Relaxed structures: Ti3Se5

One point defect at a time was put into Ti3Se5: Ti vacancy (site 3 of 4); Ti vacancy (site 4 of 4); Se vacancy (site 4 of 5). The perfect cell has 32 atoms. Its lattice was held, and the atoms relaxed.

A neutral Ti vacancy (site 3 of 4) in Ti3Se5 (P-1), 32-atom cell, relaxed in r2SCAN:
31
Lattice="-3.1476 2.4764 -7.7043 6.2099 7.0404 -0.009 6.2665 -7.0449 0.0032" pbc="T T T"
Ti -0.006 -1.047 -7.654
Ti 6.181 -1.034 -7.694
Ti 3.048 2.277 -7.582
Se -1.06 1.188 -6.97
Se 4.164 -2.365 -6.936
Se 5.186 1.172 -6.944
Se 4.081 4.672 -6.909
Ti 2.987 6.969 -6.159
Se 0.948 -1.355 -5.452
Se 7.241 -1.402 -5.402
Se 2.041 2.066 -5.37
Se 8.268 2.139 -5.378
Ti -0.115 0.699 -4.665
Ti 6.101 0.726 -4.592
Se 5.238 -4.056 -3.855
Se 4.063 6.518 -3.864
Se 4.157 -0.459 -3.85
Se 5.214 3.003 -3.845
Ti 3.245 1.685 -3.117
Ti 9.45 1.73 -3.109
Se 1.053 0.343 -2.354
Se 7.295 0.377 -2.302
Se 2.091 3.874 -2.303
Se 8.334 3.896 -2.314
Ti 6.335 -4.471 -1.557
Ti 6.343 2.619 -1.565
Se 5.199 -2.223 -0.825
Se 4.18 1.319 -0.751
Se 10.374 1.293 -0.762
Se 5.182 4.841 -0.828
Ti 6.284 -6.977 0.003

A neutral Ti vacancy (site 3 of 4) in Ti3Se5 (P-1), 32-atom cell, relaxed in PBEsol:
31
Lattice="-3.0751 2.465 -7.5633 6.0725 6.9317 -0.0356 6.1226 -6.9314 0.029" pbc="T T T"
Ti 6.041 5.929 -7.557
Ti 3.066 -4.386 -7.52
Ti 6.081 -0.983 -7.548
Ti 2.999 2.316 -7.47
Se 4.055 -2.268 -6.755
Se -1.014 1.236 -6.849
Se 5.08 1.194 -6.816
Se 4.004 4.606 -6.736
Ti 2.936 6.879 -6.061
Se 7.095 -1.421 -5.267
Se 0.985 -1.324 -5.341
Se 2 2.046 -5.278
Se 8.062 2.173 -5.281
Ti -0.121 0.711 -4.559
Ti 6.008 0.739 -4.504
Se 5.107 -3.935 -3.801
Se 4.059 -0.476 -3.78
Se 5.108 3.015 -3.802
Se 3.974 6.378 -3.781
Ti 3.168 1.679 -3.053
Ti 9.202 1.709 -3.046
Se 1.043 0.305 -2.301
Se 7.145 0.32 -2.25
Se 2.037 3.867 -2.302
Se 8.129 3.893 -2.31
Ti 6.164 -4.39 -1.54
Ti 6.178 2.564 -1.525
Se 5.07 4.795 -0.866
Se 5.072 -2.173 -0.832
Se 10.107 1.24 -0.737
Se 4.053 1.254 -0.717

A neutral Ti vacancy (site 4 of 4) in Ti3Se5 (P-1), 32-atom cell, relaxed in r2SCAN:
31
Lattice="-3.1476 2.4764 -7.7043 6.2099 7.0404 -0.009 6.2665 -7.0449 0.0032" pbc="T T T"
Ti 6.194 -1.071 -7.7
Ti 9.209 2.504 -7.641
Se 5.183 1.15 -6.95
Se 4.147 -2.342 -6.905
Se -1.084 1.173 -6.926
Se 4.117 4.666 -6.9
Ti 3.019 -0.073 -6.104
Ti 3.014 6.929 -6.063
Se 1.011 -1.387 -5.42
Se 7.241 -1.426 -5.399
Se 2.055 2.135 -5.382
Se 8.252 2.09 -5.392
Ti -0.202 0.724 -4.586
Ti 6.207 0.755 -4.588
Se 4.127 -0.513 -3.86
Se 5.221 3.012 -3.858
Se 4.107 6.513 -3.899
Se 5.301 -4.069 -3.843
Ti 3.231 1.738 -3.105
Se 7.258 0.327 -2.315
Se 1.052 0.373 -2.321
Se 2.128 3.903 -2.291
Se 8.315 3.859 -2.269
Ti 6.269 -4.442 -1.702
Ti 6.373 2.588 -1.601
Se 5.188 -2.21 -0.819
Se 4.155 1.304 -0.768
Se 5.199 4.811 -0.79
Se 10.435 1.325 -0.749
Ti 9.325 3.498 -0.08
Ti 6.268 -0.013 -0.049

A neutral Ti vacancy (site 4 of 4) in Ti3Se5 (P-1), 32-atom cell, relaxed in PBEsol:
31
Lattice="-3.0751 2.465 -7.5633 6.0725 6.9317 -0.0356 6.1226 -6.9314 0.029" pbc="T T T"
Ti -0.052 5.914 -7.579
Ti 9.006 2.502 -7.506
Se -1.033 1.224 -6.819
Se 5.096 1.196 -6.827
Se 4.06 -2.292 -6.723
Se 4.036 4.611 -6.737
Ti 2.956 -0.049 -5.991
Ti 2.963 6.848 -5.986
Se 0.994 -1.404 -5.292
Se 7.085 -1.432 -5.264
Se 8.077 2.12 -5.257
Se 1.984 2.166 -5.291
Ti -0.147 0.744 -4.507
Ti 6.056 0.76 -4.506
Se 5.146 -3.968 -3.754
Se 4.033 -0.54 -3.755
Se 5.092 3.019 -3.824
Se 4.01 6.418 -3.814
Ti 3.131 1.711 -3.048
Se 1.046 0.314 -2.269
Se 7.141 0.31 -2.28
Se 8.119 3.825 -2.283
Se 2.074 3.899 -2.296
Ti 6.146 -4.375 -1.613
Ti 6.187 2.551 -1.57
Se 5.065 -2.15 -0.836
Se 10.151 1.281 -0.769
Se 5.071 4.765 -0.838
Se 4.036 1.243 -0.738
Ti 6.141 -0.001 -0.056
Ti 9.112 3.461 -0.087

A neutral Se vacancy (site 4 of 5) in Ti3Se5 (P-1), 32-atom cell, relaxed in r2SCAN:
31
Lattice="-3.1476 2.4764 -7.7043 6.2099 7.0404 -0.009 6.2665 -7.0449 0.0032" pbc="T T T"
Se -1.055 1.223 -6.972
Se 4.189 -2.292 -6.904
Se 4.129 4.656 -6.851
Ti 3.041 6.976 -6.195
Ti 2.787 -0.247 -6.063
Se 7.2 -1.306 -5.473
Se 0.874 -1.451 -5.36
Se 2.058 2.108 -5.398
Se 8.242 2.157 -5.39
Ti -0.179 0.809 -4.589
Ti 6.384 0.773 -4.306
Se 4.214 -0.478 -3.978
Se 5.233 -4.003 -3.864
Se 5.259 2.964 -3.889
Se 4.079 6.533 -3.873
Ti 3.234 1.71 -3.177
Ti 9.423 1.75 -3.081
Se 1.038 0.352 -2.352
Se 2.098 3.864 -2.279
Se 8.319 3.914 -2.305
Se 7.44 0.275 -2.174
Ti 6.257 -4.497 -1.569
Ti 6.271 2.568 -1.498
Se 5.148 4.848 -0.865
Se 5.256 -2.209 -0.761
Se 4.099 1.16 -0.819
Se 10.362 1.302 -0.739
Ti 3.267 3.313 -0.168
Ti 6.247 -7.023 -0.014
Ti 6.148 0.091 -0.023
Ti 9.268 3.53 -0.039

A neutral Se vacancy (site 4 of 5) in Ti3Se5 (P-1), 32-atom cell, relaxed in PBEsol:
31
Lattice="-3.0751 2.465 -7.5633 6.0725 6.9317 -0.0356 6.1226 -6.9314 0.029" pbc="T T T"
Ti 2.994 2.495 -7.549
Se -1.013 1.265 -6.856
Se 4.088 -2.251 -6.717
Se 4.053 4.595 -6.704
Ti 2.971 6.886 -6.091
Ti 2.754 -0.174 -5.963
Se 7.058 -1.331 -5.32
Se 1.986 2.159 -5.284
Se 8.034 2.19 -5.301
Se 0.88 -1.444 -5.244
Ti -0.157 0.806 -4.508
Ti 6.197 0.78 -4.278
Se 5.113 -3.877 -3.803
Se 4.096 -0.518 -3.841
Se 5.132 2.987 -3.842
Se 3.993 6.403 -3.794
Ti 3.162 1.678 -3.106
Ti 9.212 1.746 -3.038
Se 1.038 0.308 -2.304
Se 2.049 3.861 -2.282
Se 8.119 3.92 -2.309
Se 7.264 0.245 -2.167
Ti 6.132 -4.413 -1.522
Ti 6.15 2.524 -1.493
Se 5.027 4.786 -0.902
Se 5.112 -2.147 -0.796
Se 4.017 1.136 -0.759
Se 10.107 1.264 -0.732
Ti 3.158 3.295 -0.154
Ti 9.07 3.486 -0.053
Ti 12.168 0.018 -0.025
